Relaxed structures: P63/mmc Zr2InN(0001) on Fm-3m Cu(111)

7 cells of Zr2InN(0001) on 12 of Cu(111), with [5-4-10] along [1-21]; the film is strained by +0.6% and +0.6% in the plane and −0.5% along its normal. The learned potential PET-MAD placed the film on the substrate, for up to three pairs of terminations. DFT then relaxed up to 6 Å on each side of the interface, with the rest of the substrate held and the rest of the film rigid, and the same atoms of each slab alone.

The interface (72 Cu, 14 In, 14 N and 28 Zr atoms), relaxed in r2SCAN+rVV10:
128
Lattice="0 8.7432 0 -7.5718 -4.3716 0 0 0 38.4" pbc="T T F"
Cu -5.047 -1.462 6.763
Cu -6.309 0.724 6.763
Cu -3.785 0.724 6.763
Cu -1.261 0.724 6.763
Cu -5.047 2.909 6.763
Cu -2.523 2.909 6.763
Cu 0.001 2.909 6.763
Cu -6.309 5.095 6.763
Cu -3.785 5.095 6.763
Cu -1.261 5.095 6.763
Cu -2.523 7.281 6.763
Cu 0.001 7.281 6.763
Cu -6.31 -0.734 8.79
Cu -3.786 -0.734 8.79
Cu -5.048 1.452 8.79
Cu -2.524 1.452 8.79
Cu 0 1.452 8.79
Cu -6.31 3.638 8.79
Cu -3.786 3.638 8.79
Cu -1.262 3.638 8.79
Cu -5.048 5.823 8.79
Cu -2.524 5.823 8.79
Cu 0 5.823 8.79
Cu -1.262 8.009 8.79
Cu -7.567 -4.369 10.823
Cu -6.305 -2.184 10.823
Cu -3.781 -2.184 10.823
Cu -7.567 0.002 10.823
Cu -5.043 0.002 10.823
Cu -2.519 0.002 10.823
Cu -6.305 2.188 10.823
Cu -3.781 2.188 10.823
Cu -1.257 2.188 10.823
Cu -5.043 4.374 10.823
Cu -2.519 4.374 10.823
Cu -1.257 6.559 10.823
Cu -5.033 -1.443 12.847
Cu -6.314 5.095 12.833
Cu -7.57 -1.437 12.855
Cu -3.784 0.741 12.91
Cu -1.278 0.72 12.877
Cu -6.306 0.76 12.879
Cu -5.041 2.918 12.885
Cu -2.511 2.912 12.904
Cu -3.756 5.09 12.856
Cu -1.247 5.105 12.888
Cu -2.517 7.28 12.879
Cu -0.012 7.284 12.869
Cu -0.016 1.489 14.833
Cu -5.034 5.804 14.797
Cu -3.757 -0.757 14.929
Cu -6.279 -0.687 14.854
Cu -6.36 3.639 14.878
Cu -3.791 3.631 14.941
Cu -2.502 5.804 14.941
Cu -5.053 1.461 14.987
Cu -2.516 1.472 14.997
Cu -1.234 3.677 14.952
Cu -0.004 5.842 14.978
Cu -1.276 8.005 14.956
Cu -6.254 -2.167 16.743
Cu -0.073 0.171 16.932
Cu -5.202 4.375 16.878
Cu -3.841 6.395 16.932
Cu -4.941 -0.103 17.009
Cu -7.403 0.027 17.048
Cu -1.17 2.316 17.026
Cu -2.515 0.018 17.075
Cu -3.853 2.184 17.115
Cu -6.38 2.275 17.069
Cu -2.577 4.308 17.062
Cu -1.321 6.553 17.114
Zr -6.574 -2.092 19.296
Zr -3.294 -1.476 19.332
Zr -5.483 1.028 19.348
Zr -4.373 4.117 19.323
Zr -1.149 4.768 19.342
Zr -0.084 7.869 19.335
Zr -2.25 1.637 19.355
N -5.118 -0.849 20.547
N -6.2 4.772 20.531
N -1.868 -0.229 20.575
N -7.287 1.652 20.581
N -4.041 2.276 20.581
N -0.791 2.899 20.563
N -2.952 5.402 20.565
Zr -4.765 -2.717 21.766
Zr -6.916 -0.225 21.783
Zr -3.679 0.404 21.79
Zr -0.427 1.036 21.779
Zr -5.838 2.912 21.786
Zr -2.597 3.529 21.789
Zr -1.515 6.653 21.799
In -6.563 -2.097 24.246
In -3.318 -1.472 24.246
In -5.481 1.026 24.246
In -2.236 1.65 24.246
In -4.399 4.148 24.246
In -1.154 4.773 24.246
In -0.073 7.896 24.246
Zr -4.76 -2.72 26.704
Zr -6.923 -0.222 26.704
Zr -3.678 0.402 26.704
Zr -0.433 1.027 26.704
Zr -5.841 2.9 26.704
Zr -2.596 3.525 26.704
Zr -1.515 6.647 26.704
N -5.12 -0.847 27.965
N -1.875 -0.222 27.965
N -7.284 1.651 27.965
N -4.039 2.276 27.965
N -0.793 2.9 27.965
N -6.202 4.774 27.965
N -2.957 5.398 27.965
Zr -6.562 -2.094 29.179
Zr -3.317 -1.469 29.179
Zr -5.481 1.028 29.179
Zr -2.236 1.653 29.179
Zr -4.399 4.151 29.179
Zr -1.154 4.776 29.179
Zr -0.072 7.898 29.179
In -4.755 -2.722 31.664
In -6.918 -0.224 31.664
In -3.673 0.401 31.664
In -0.428 1.025 31.664
In -5.836 2.899 31.664
In -2.591 3.523 31.664
In -1.51 6.646 31.664

The strained slab of P63/mmc Zr2InN(0001) alone (14 In, 14 N and 28 Zr atoms), relaxed in r2SCAN+rVV10:
56
Lattice="0 8.7432 0 -7.5718 -4.3716 0 0 0 25.6" pbc="T T F"
Zr -6.545 -2.117 6.647
Zr -3.3 -1.492 6.647
Zr -5.464 1.006 6.647
Zr -2.219 1.63 6.647
Zr -4.382 4.128 6.647
Zr -1.137 4.753 6.647
Zr -0.055 7.875 6.647
N -5.102 -0.855 7.883
N -1.857 -0.231 7.883
N -7.265 1.643 7.883
N -4.02 2.267 7.883
N -0.775 2.892 7.883
N -6.183 4.765 7.883
N -2.938 5.39 7.883
Zr -4.74 -2.725 9.089
Zr -6.904 -0.227 9.089
Zr -3.658 0.397 9.089
Zr -0.413 1.022 9.089
Zr -5.822 2.895 9.089
Zr -2.577 3.52 9.089
Zr -1.495 6.642 9.089
In -6.552 -2.102 11.557
In -3.307 -1.478 11.557
In -5.47 1.02 11.557
In -2.225 1.645 11.557
In -4.388 4.143 11.557
In -1.143 4.767 11.557
In -0.062 7.89 11.557
Zr -4.749 -2.726 14.015
Zr -6.912 -0.228 14.015
Zr -3.667 0.397 14.015
Zr -0.422 1.021 14.015
Zr -5.83 2.895 14.015
Zr -2.585 3.519 14.015
Zr -1.504 6.642 14.015
N -5.109 -0.852 15.276
N -1.864 -0.228 15.276
N -7.273 1.646 15.276
N -4.027 2.27 15.276
N -0.782 2.895 15.276
N -6.191 4.768 15.276
N -2.946 5.393 15.276
Zr -6.551 -2.1 16.49
Zr -3.306 -1.475 16.49
Zr -5.47 1.023 16.49
Zr -2.224 1.647 16.49
Zr -4.388 4.145 16.49
Zr -1.143 4.77 16.49
Zr -0.061 7.893 16.49
In -4.744 -2.727 18.975
In -6.907 -0.229 18.975
In -3.662 0.395 18.975
In -0.417 1.02 18.975
In -5.825 2.893 18.975
In -2.58 3.518 18.975
In -1.498 6.64 18.975

The interface (72 Cu, 14 In, 14 N and 28 Zr atoms), relaxed in r2SCAN+rVV10:
128
Lattice="0 8.7432 0 -7.5718 -4.3716 0 0 0 38.4" pbc="T T F"
Cu -5.047 -1.462 6.821
Cu -6.309 0.724 6.821
Cu -3.785 0.724 6.821
Cu -1.261 0.724 6.821
Cu -5.047 2.909 6.821
Cu -2.523 2.909 6.821
Cu 0.001 2.909 6.821
Cu -6.309 5.095 6.821
Cu -3.785 5.095 6.821
Cu -1.261 5.095 6.821
Cu -2.523 7.281 6.821
Cu 0.001 7.281 6.821
Cu -6.31 -0.734 8.849
Cu -3.786 -0.734 8.849
Cu -5.048 1.452 8.849
Cu -2.524 1.452 8.849
Cu 0 1.452 8.849
Cu -6.31 3.638 8.849
Cu -3.786 3.638 8.849
Cu -1.262 3.638 8.849
Cu -5.048 5.823 8.849
Cu -2.524 5.823 8.849
Cu 0 5.823 8.849
Cu -1.262 8.009 8.849
Cu -7.567 -4.369 10.881
Cu -6.305 -2.184 10.881
Cu -3.781 -2.184 10.881
Cu -7.567 0.002 10.881
Cu -5.043 0.002 10.881
Cu -2.519 0.002 10.881
Cu -6.305 2.188 10.881
Cu -3.781 2.188 10.881
Cu -1.257 2.188 10.881
Cu -5.043 4.374 10.881
Cu -2.519 4.374 10.881
Cu -1.257 6.559 10.881
Cu -5.05 -1.452 12.946
Cu -7.562 -1.432 12.92
Cu -6.297 0.74 12.95
Cu -1.262 0.723 12.908
Cu -7.57 2.909 12.909
Cu -5.016 2.9 12.927
Cu -2.501 2.912 12.938
Cu -6.298 5.1 12.9
Cu -3.774 5.09 12.937
Cu -1.259 5.106 12.94
Cu -2.543 7.271 12.934
Cu -3.777 0.719 12.959
Cu -7.563 -2.889 14.885
Cu -1.289 -0.745 14.919
Cu -6.281 3.626 14.897
Cu -6.305 -0.696 15.007
Cu -3.8 -0.74 15.04
Cu -5.025 1.449 15.036
Cu -2.505 1.458 14.986
Cu -3.744 3.627 15.003
Cu -1.247 3.672 15.006
Cu -5.035 5.821 14.953
Cu -2.531 5.816 15.029
Cu -0.005 5.843 14.99
Cu -7.571 -4.349 16.811
Cu -6.304 -2.214 16.933
Cu -2.504 0.04 17.023
Cu -6.347 2.227 17.003
Cu -1.205 2.187 16.988
Cu -5.077 4.342 16.958
Cu -7.56 0.027 17.101
Cu -3.788 2.182 17.105
Cu -3.813 6.535 17.103
Cu -1.28 6.625 17.054
Cu -5.056 -0.001 17.162
Cu -2.521 4.356 17.2
In -6.55 -1.347 19.337
In -4.303 4.893 19.349
In -0.018 8.514 19.309
In -3.289 -0.818 19.36
In -5.369 1.701 19.355
In -2.236 2.336 19.353
In -1.104 5.417 19.368
Zr -4.711 -2.034 21.801
Zr -6.863 0.467 21.805
Zr -3.618 1.081 21.808
Zr -0.376 1.711 21.78
Zr -5.782 3.587 21.784
Zr -2.542 4.208 21.811
Zr -1.46 7.332 21.795
N -6.148 -3.297 23.023
N -5.062 -0.173 23.035
N -1.811 0.452 23.026
N -7.225 2.332 23.025
N -3.985 2.95 23.028
N -0.732 3.57 23.024
N -2.901 6.076 23.027
Zr -6.502 -1.434 24.263
Zr -3.257 -0.809 24.263
Zr -5.42 1.689 24.263
Zr -2.175 2.313 24.263
Zr -4.339 4.811 24.263
Zr -1.094 5.436 24.263
Zr -0.012 8.558 24.263
In -4.7 -2.059 26.721
In -6.863 0.439 26.721
In -3.618 1.063 26.721
In -0.373 1.688 26.721
In -5.782 3.561 26.721
In -2.537 4.186 26.721
In -1.455 7.308 26.721
Zr -6.504 -1.441 29.18
Zr -3.259 -0.817 29.18
Zr -5.422 1.681 29.18
Zr -2.177 2.306 29.18
Zr -4.34 4.804 29.18
Zr -1.095 5.428 29.18
Zr -0.013 8.551 29.18
N -6.143 -3.316 30.363
N -5.062 -0.193 30.363
N -1.816 0.431 30.363
N -7.225 2.305 30.363
N -3.98 2.929 30.363
N -0.735 3.554 30.363
N -2.898 6.052 30.363
Zr -4.7 -2.07 31.652
Zr -6.863 0.428 31.652
Zr -3.619 1.053 31.652
Zr -0.373 1.677 31.652
Zr -5.782 3.551 31.652
Zr -2.537 4.175 31.652
Zr -1.455 7.298 31.652

The strained slab of P63/mmc Zr2InN(0001) alone (14 In, 14 N and 28 Zr atoms), relaxed in r2SCAN+rVV10:
56
Lattice="0 8.7432 0 -7.5718 -4.3716 0 0 0 25.6" pbc="T T F"
In -6.499 -1.39 6.631
In -3.254 -0.766 6.631
In -5.417 1.732 6.631
In -2.172 2.357 6.631
In -4.335 4.855 6.631
In -1.09 5.479 6.631
In -0.009 8.602 6.631
Zr -4.712 -2.026 9.109
Zr -6.875 0.472 9.109
Zr -3.63 1.096 9.109
Zr -0.385 1.721 9.109
Zr -5.793 3.594 9.109
Zr -2.548 4.219 9.109
Zr -1.466 7.341 9.109
N -6.152 -3.28 10.367
N -5.071 -0.157 10.367
N -1.826 0.467 10.367
N -7.234 2.341 10.367
N -3.989 2.965 10.367
N -0.744 3.59 10.367
N -2.907 6.088 10.367
Zr -6.505 -1.411 11.586
Zr -3.26 -0.786 11.586
Zr -5.423 1.712 11.586
Zr -2.178 2.336 11.586
Zr -4.341 4.834 11.586
Zr -1.096 5.459 11.586
Zr -0.015 8.581 11.586
In -4.703 -2.036 14.044
In -6.866 0.462 14.044
In -3.621 1.086 14.044
In -0.376 1.711 14.044
In -5.784 3.584 14.044
In -2.539 4.209 14.044
In -1.458 7.332 14.044
Zr -6.506 -1.418 16.503
Zr -3.261 -0.794 16.503
Zr -5.425 1.704 16.503
Zr -2.18 2.329 16.503
Zr -4.343 4.827 16.503
Zr -1.098 5.451 16.503
Zr -0.016 8.574 16.503
N -6.146 -3.293 17.686
N -5.064 -0.17 17.686
N -1.819 0.454 17.686
N -7.228 2.328 17.686
N -3.983 2.953 17.686
N -0.738 3.577 17.686
N -2.901 6.075 17.686
Zr -4.703 -2.047 18.975
Zr -6.866 0.451 18.975
Zr -3.621 1.076 18.975
Zr -0.376 1.7 18.975
Zr -5.785 3.574 18.975
Zr -2.54 4.199 18.975
Zr -1.458 7.321 18.975
